Relaxed structures: P63mc CdSe(10-10) on C2/m In2Ge2O7(111)

3 cells of CdSe(10-10) on 2 of In2Ge2O7(111), with [1-213] along [11-2]; the film is strained by −0.4% and −5.0% in the plane and +2.9% along its normal. The learned potential PET-MAD placed the film on the substrate, for up to three pairs of terminations. DFT then relaxed up to 6 Å on each side of the interface, with the rest of the substrate held and the rest of the film rigid, and the same atoms of each slab alone.

The interface (36 Cd, 24 Ge, 24 In, 84 O and 36 Se atoms), relaxed in r2SCAN+rVV10:
204
Lattice="-0.8448 7.8308 0 -11.0625 0 0 0 0 56" pbc="T T F"
O -9.705 6.524 7.435
O -4.174 6.524 7.435
O -8.716 2.324 7.822
O -3.185 2.324 7.822
O -6.337 3.969 7.841
O -0.805 3.969 7.841
In -9.826 0.605 8.113
In -4.294 0.605 8.113
Ge -10.773 5.273 8.233
Ge -5.242 5.273 8.233
O -6.247 1.124 8.342
O -0.715 1.124 8.342
Ge -7.191 2.559 8.642
Ge -1.66 2.559 8.642
O -6.26 6.564 8.831
O -0.728 6.564 8.831
In -8.225 6.531 9.156
In -2.694 6.531 9.156
O -9.504 4.795 9.338
O -3.972 4.795 9.338
O -8.568 0.267 9.796
O -3.037 0.267 9.796
O -7.385 2.885 10.397
O -1.853 2.885 10.397
In -9.107 3.972 11.203
In -3.576 3.972 11.203
O -7.878 5.804 11.184
O -2.347 5.804 11.184
Ge -9.123 0.561 11.413
Ge -3.591 0.561 11.413
O -10.082 2.022 11.431
O -4.551 2.022 11.431
O -10.963 7.083 11.851
O -5.432 7.083 11.851
O -10.962 4.364 12.21
O -5.431 4.364 12.21
Ge -6.492 5.769 12.254
Ge -0.961 5.769 12.254
In -6.389 2.414 12.43
In -0.858 2.414 12.43
O -7.767 0.667 12.493
O -2.236 0.667 12.493
O -7.938 3.837 12.985
O -2.407 3.837 12.985
O -6.917 6.249 13.887
O -1.385 6.249 13.887
O -6.244 1.588 14.378
O -0.712 1.588 14.378
In -8.466 7.672 14.442
In -2.935 7.672 14.442
Ge -8.442 4.266 14.609
Ge -2.911 4.266 14.609
O -9.461 5.695 14.685
O -3.929 5.695 14.685
O -9.452 2.944 15.077
O -3.921 2.944 15.077
O -9.444 0.193 15.47
O -3.912 0.193 15.47
Ge -10.462 1.623 15.546
Ge -4.931 1.623 15.546
In -11.283 6.047 15.713
In -5.752 6.047 15.713
O -7.129 4.3 15.777
O -1.598 4.3 15.777
O -7.301 7.47 16.268
O -1.77 7.47 16.268
O -10.966 2.052 17.17
O -5.434 2.052 17.17
In -6.984 3.475 17.725
In -1.453 3.475 17.725
O -11.137 5.222 17.662
O -5.606 5.222 17.662
Ge -6.96 0.068 17.892
Ge -1.429 0.068 17.892
O -7.978 1.498 17.969
O -2.447 1.498 17.969
O -8.815 6.578 18.361
O -3.283 6.578 18.361
O -8.806 3.827 18.753
O -3.275 3.827 18.753
Ge -9.825 5.257 18.829
Ge -4.293 5.257 18.829
In -9.801 1.85 18.996
In -4.269 1.85 18.996
O -5.647 0.103 19.06
O -0.116 0.103 19.06
O -11.35 3.273 19.552
O -5.819 3.273 19.552
O -10.328 5.686 20.453
O -4.797 5.686 20.453
O -9.705 0.984 20.998
O -4.169 1.062 20.992
O -7.333 5.241 20.975
In -6.313 7.135 21.023
In -0.829 7.081 21.018
Ge -6.372 3.775 21.138
Ge -0.736 3.695 21.209
O -1.786 5.106 21.24
O -7.555 2.535 21.456
O -1.807 2.434 21.769
O -2.754 7.437 21.799
Ge -2.797 1.071 22.095
Ge -8.361 1.167 22.113
In -9.086 5.573 22.11
O -8.163 7.578 22.063
O -10.441 3.771 22.317
O -5.085 3.768 22.327
In -3.619 5.464 22.264
O -10.796 6.656 22.875
O -5.34 6.644 23.009
O -8.177 4.495 23.598
O -3.406 1.222 23.75
O -8.823 1.497 23.795
O -3.069 4.238 23.941
O -5.919 1.15 24.348
In -4.778 2.947 24.263
In -9.887 3.279 24.324
Ge -11.436 6.566 24.501
O -1.986 7.124 24.471
Ge -5.622 7.611 24.451
O -0.647 2.269 24.68
Ge -1.795 3.593 24.947
O -11.567 4.828 25.087
Ge -7.488 4.855 25.18
O -7.133 6.624 25.295
In -7.712 0.563 25.353
O -6.04 3.986 25.474
O -10.084 6.978 25.539
In -1.921 0.68 25.776
O -4.712 7.639 25.94
O -8.897 4.196 26.039
O -2.785 2.679 26.096
Cd -10.172 5.582 27.38
Se -7.433 1.477 27.736
Cd -6.15 7.277 27.736
Se -1.202 7.534 27.735
Se -4.332 5.057 27.827
Cd -2.696 3.139 28.337
Cd -6.377 3.724 28.764
Cd -9.832 1.43 28.935
Se -11.283 3.654 28.915
Se -8.033 5.822 28.948
Se -3.816 1.006 29.27
Cd -3.077 6.73 29.395
Se -9.328 0.797 31.473
Se -6.03 3.526 31.464
Cd -0.729 3.896 31.507
Cd -8.472 6.574 31.466
Se -2.422 5.905 31.724
Cd -4.384 1.545 31.766
Cd -0.419 0.09 32.864
Se -2.093 2.11 32.895
Cd -8.076 2.7 32.864
Se -9.749 4.72 32.895
Cd -4.67 5.311 32.864
Se -6.343 7.33 32.895
Cd -5.955 0.09 35.426
Se -7.624 2.113 35.395
Cd -2.549 2.7 35.426
Se -4.218 4.723 35.395
Cd -10.205 5.311 35.426
Se -0.812 7.333 35.395
Cd -9.779 1.395 36.723
Cd -6.373 4.005 36.723
Cd -2.967 6.616 36.723
Se -3.796 0.805 36.753
Se -0.39 3.415 36.753
Se -8.046 6.025 36.753
Se -9.327 0.808 39.254
Cd -4.252 1.395 39.285
Se -5.921 3.418 39.254
Cd -0.846 4.005 39.285
Se -2.515 6.028 39.254
Cd -8.502 6.616 39.285
Cd -0.419 0.09 40.581
Se -2.093 2.11 40.611
Cd -8.076 2.7 40.581
Se -9.749 4.72 40.611
Cd -4.67 5.311 40.581
Se -6.343 7.33 40.611
Cd -5.955 0.09 43.143
Se -7.624 2.113 43.112
Cd -2.549 2.7 43.143
Se -4.218 4.723 43.112
Cd -10.205 5.311 43.143
Se -0.812 7.333 43.112
Cd -9.821 1.452 44.363
Cd -6.415 4.062 44.363
Cd -3.009 6.673 44.363
Se -3.835 0.855 44.519
Se -0.429 3.465 44.519
Se -8.086 6.076 44.519
Se -9.358 0.816 46.882
Se -5.952 3.426 46.882
Se -2.547 6.037 46.882
Cd -4.221 1.399 47.122
Cd -0.815 4.009 47.122
Cd -8.472 6.619 47.122
Cd -0.746 0.483 47.642
Cd -8.403 3.094 47.642
Cd -4.997 5.704 47.642
Se -2.22 2.308 48.55
Se -9.876 4.918 48.55
Se -6.471 7.528 48.55

The strained slab of P63mc CdSe(10-10) alone (36 Cd and 36 Se atoms), relaxed in r2SCAN+rVV10:
72
Lattice="-0.8448 7.8308 0 -11.0625 0 0 0 0 34.56" pbc="T T F"
Se -7.758 2.314 6.732
Se -4.354 4.926 6.736
Se -0.951 7.538 6.737
Cd -6.281 0.497 7.643
Cd -2.875 3.111 7.643
Cd -10.533 5.727 7.644
Cd -9.765 1.418 8.161
Cd -6.357 4.021 8.159
Cd -2.954 6.635 8.163
Se -3.835 0.836 8.402
Se -0.428 3.451 8.4
Se -8.084 6.054 8.402
Se -9.382 0.865 10.767
Se -5.976 3.476 10.767
Se -2.571 6.085 10.769
Cd -4.308 1.46 10.924
Cd -0.902 4.069 10.924
Cd -8.558 6.68 10.923
Cd -0.436 0.099 12.142
Cd -8.093 2.709 12.142
Cd -4.687 5.32 12.142
Se -2.11 2.119 12.173
Se -9.766 4.729 12.173
Se -6.361 7.34 12.173
Cd -5.972 0.099 14.704
Se -7.641 2.122 14.673
Cd -2.566 2.709 14.704
Se -4.235 4.732 14.673
Cd -10.222 5.32 14.704
Se -0.829 7.343 14.673
Se -3.813 0.814 16.031
Cd -9.796 1.404 16
Se -0.407 3.424 16.031
Cd -6.39 4.015 16
Se -8.063 6.034 16.031
Cd -2.984 6.625 16
Se -9.344 0.817 18.532
Se -5.938 3.427 18.532
Se -2.532 6.037 18.532
Cd -4.269 1.404 18.562
Cd -0.863 4.015 18.562
Cd -8.519 6.625 18.562
Cd -0.436 0.099 19.859
Se -2.11 2.119 19.889
Cd -8.093 2.709 19.859
Se -9.766 4.729 19.889
Cd -4.687 5.32 19.859
Se -6.361 7.34 19.889
Cd -5.972 0.099 22.421
Se -7.641 2.122 22.39
Cd -2.566 2.709 22.421
Se -4.235 4.732 22.39
Cd -10.222 5.32 22.421
Se -0.829 7.343 22.39
Cd -9.838 1.461 23.641
Cd -6.432 4.072 23.641
Cd -3.026 6.682 23.641
Se -3.852 0.865 23.797
Se -0.447 3.475 23.797
Se -8.103 6.085 23.797
Se -9.375 0.825 26.16
Se -5.97 3.436 26.16
Se -2.564 6.046 26.16
Cd -4.238 1.408 26.4
Cd -0.833 4.018 26.4
Cd -8.489 6.628 26.4
Cd -0.763 0.493 26.919
Cd -8.42 3.103 26.919
Cd -5.014 5.713 26.919
Se -2.237 2.317 27.828
Se -9.893 4.927 27.828
Se -6.487 7.538 27.828
